Relaxed crystal structures

Ag2ZnZr2F14 (C2/m), relaxed in r2SCAN:
{"group": "C2/m", "cell": {"a": 9.022, "b": 6.65, "c": 9.131, "beta": 90.8}, "sites": [["Ag", "4i", 0.1906, 0, 0.3899], ["Zn", "2a", 0, 0, 0], ["Zr", "4i", 0.3928, 0, 0.7943], ["F", "2b", 0, 0.5, 0], ["F", "2c", 0, 0, 0.5], ["F", "4i", 0.1917, 0, 0.8842], ["F", "4i", 0.4, 0, 0.2869], ["F", "8j", 0.0854, 0.2022, 0.1424], ["F", "8j", 0.1803, 0.3202, 0.3812]]}

AgF2 (I4/mcm), relaxed in HSE06:
{"group": "I4/mcm", "cell": {"a": 5.736, "c": 10.997}, "sites": [["Ag", "4a", 0, 0, 0.25], ["Ag", "4d", 0, 0.5, 0], ["F", "16l", 0.1697, 0.6697, 0.1215]]}

Ag6ZrF14 (C2/m), relaxed in r2SCAN:
{"group": "C2/m", "cell": {"a": 7.863, "b": 7.969, "c": 10.662, "beta": 96.44}, "sites": [["Ag", "2a", 0, 0, 0], ["Ag", "2b", 0, 0.5, 0], ["Ag", "8j", 0.2783, 0.251, 0.2474], ["Zr", "2c", 0, 0, 0.5], ["F", "4i", 0.1771, 0, 0.1478], ["F", "4i", 0.8161, 0, 0.1126], ["F", "8j", -0.0124, 0.3191, 0.129], ["F", "4i", 0.7792, 0, 0.3832], ["F", "8j", 0.082, 0.1795, 0.3879]]}

Ag7ZrF15 (Cm), relaxed in r2SCAN:
{"group": "Cm", "cell": {"a": 7.832, "b": 7.771, "c": 11.657, "beta": 112.26}, "sites": [["Ag", "2a", 0, 0, 0], ["Ag", "2a", 0.5032, 0, 0.0054], ["Ag", "4b", 0.3868, 0.2431, 0.2529], ["Ag", "4b", 0.6131, 0.2486, 0.7525], ["Ag", "2a", 0.7069, 0, 0.475], ["Zr", "2a", 0.2098, 0, 0.5119], ["F", "2a", 0.2399, 0, 0.1434], ["F", "2a", 0.7625, 0, 0.8541], ["F", "2a", 0.8634, 0, 0.1125], ["F", "2a", 0.1368, 0, 0.8877], ["F", "4b", 0.0527, 0.3187, 0.1347], ["F", "4b", 0.957, 0.3192, 0.8765], ["F", "2a", 0.0468, 0, 0.6169], ["F", "2a", 0.9357, 0, 0.384], ["F", "4b", 0.2737, 0.2265, 0.6118], ["F", "2a", 0.4914, 0, 0.5675], ["F", "4b", 0.2196, 0.1788, 0.3819]]}

Ag7ZrF15 (Cm), relaxed in r2SCAN:
{"group": "Cm", "cell": {"a": 7.796, "b": 7.76, "c": 10.809, "beta": 92.83}, "sites": [["Ag", "2a", -0.0091, 0, -0.006], ["Ag", "2a", 0.5, 0, 0], ["Ag", "4b", 0.2747, 0.2342, 0.2479], ["Ag", "4b", 0.7333, 0.2544, 0.7456], ["Ag", "2a", 0.4778, 0, 0.4626], ["Zr", "2a", 0.963, 0, 0.5061], ["F", "2a", 0.1899, 0, 0.1162], ["F", "2a", 0.7911, 0, 0.8741], ["F", "2a", 0.8288, 0, 0.1278], ["F", "2a", 0.1485, 0, 0.8551], ["F", "4b", 1.0107, 0.3187, 0.1303], ["F", "4b", -0.0302, 0.3191, 0.8707], ["F", "2a", 0.7456, 0, 0.6093], ["F", "2a", 0.7532, 0, 0.3786], ["F", "4b", 0.9832, 0.2223, 0.6096], ["F", "2a", 0.222, 0, 0.5581], ["F", "4b", 0.0396, 0.1793, 0.3769]]}

Ag7ZrF15 (Cm), relaxed in HSE06:
{"group": "Cm", "cell": {"a": 8.057, "b": 8.031, "c": 11.844, "beta": 111.6}, "sites": [["Ag", "2a", 0, 0, 0], ["Ag", "2a", 0.5024, 0, 0.009], ["Ag", "4b", 0.3786, 0.2528, 0.2553], ["Ag", "4b", 0.6207, 0.2495, 0.7517], ["Ag", "2a", 0.748, 0, 0.5033], ["Zr", "2a", 0.2197, 0, 0.5091], ["F", "2a", 0.2237, 0, 0.1353], ["F", "2a", 0.7777, 0, 0.8624], ["F", "2a", 0.8686, 0, 0.1064], ["F", "2a", 0.1302, 0, 0.8933], ["F", "4b", 0.0502, 0.3301, 0.1311], ["F", "4b", 0.9568, 0.3291, 0.8881], ["F", "2a", 0.0724, 0, 0.6217], ["F", "2a", 0.9491, 0, 0.3952], ["F", "4b", 0.3016, 0.2099, 0.6167], ["F", "2a", 0.4869, 0, 0.5401], ["F", "4b", 0.2078, 0.178, 0.381]]}

Ag7ZrF15 (R3m), relaxed in r2SCAN:
{"group": "R3m", "cell": {"a": 7.394, "c": 21.179}, "sites": [["Ag", "3a", 0, 0, 0], ["Ag", "9b", 0.1664, 0.8336, 0.3324], ["Ag", "9b", 0.1671, 0.8329, 0.8185], ["Zr", "3a", 0, 0, 0.5106], ["F", "3a", 0, 0, 0.1223], ["F", "3a", 0, 0, 0.6071], ["F", "3a", 0, 0, 0.8452], ["F", "9b", 0.1252, 0.8748, 0.4489], ["F", "9b", 0.1481, 0.8519, 0.7028], ["F", "9b", 0.1771, 0.8229, 0.2025], ["F", "9b", 0.1836, 0.8164, 0.9672]]}

Ag7ZrF15 (Cm), relaxed in r2SCAN:
{"group": "Cm", "cell": {"a": 12.839, "b": 7.392, "c": 8.279, "beta": 121.27}, "sites": [["Zr", "2a", 0, 0, 0], ["Ag", "2a", 0.4896, 0, 0.4706], ["Ag", "2a", 0.9898, 0, 0.4682], ["Ag", "2a", 0.4749, 0, -0.077], ["Ag", "4b", 0.2248, 0.2503, -0.0742], ["Ag", "4b", 0.2379, 0.2501, 0.4658], ["F", "4b", 0.1199, 0.2144, 0.5786], ["F", "4b", 0.8629, 0.2131, 0.3717], ["F", "2a", 0.6119, 0, 0.8336], ["F", "2a", 0.6395, 0, 0.3773], ["F", "2a", 0.3405, 0, 0.5692], ["F", "2a", 0.336, 0, 0.0065], ["F", "2a", 0.0952, 0, 0.2885], ["F", "2a", 0.8682, 0, 0.073], ["F", "4b", 0.1033, 0.2345, 0.0771], ["F", "2a", 0.0654, 0, 0.8183], ["F", "4b", 0.8766, 0.1883, 0.8145]]}
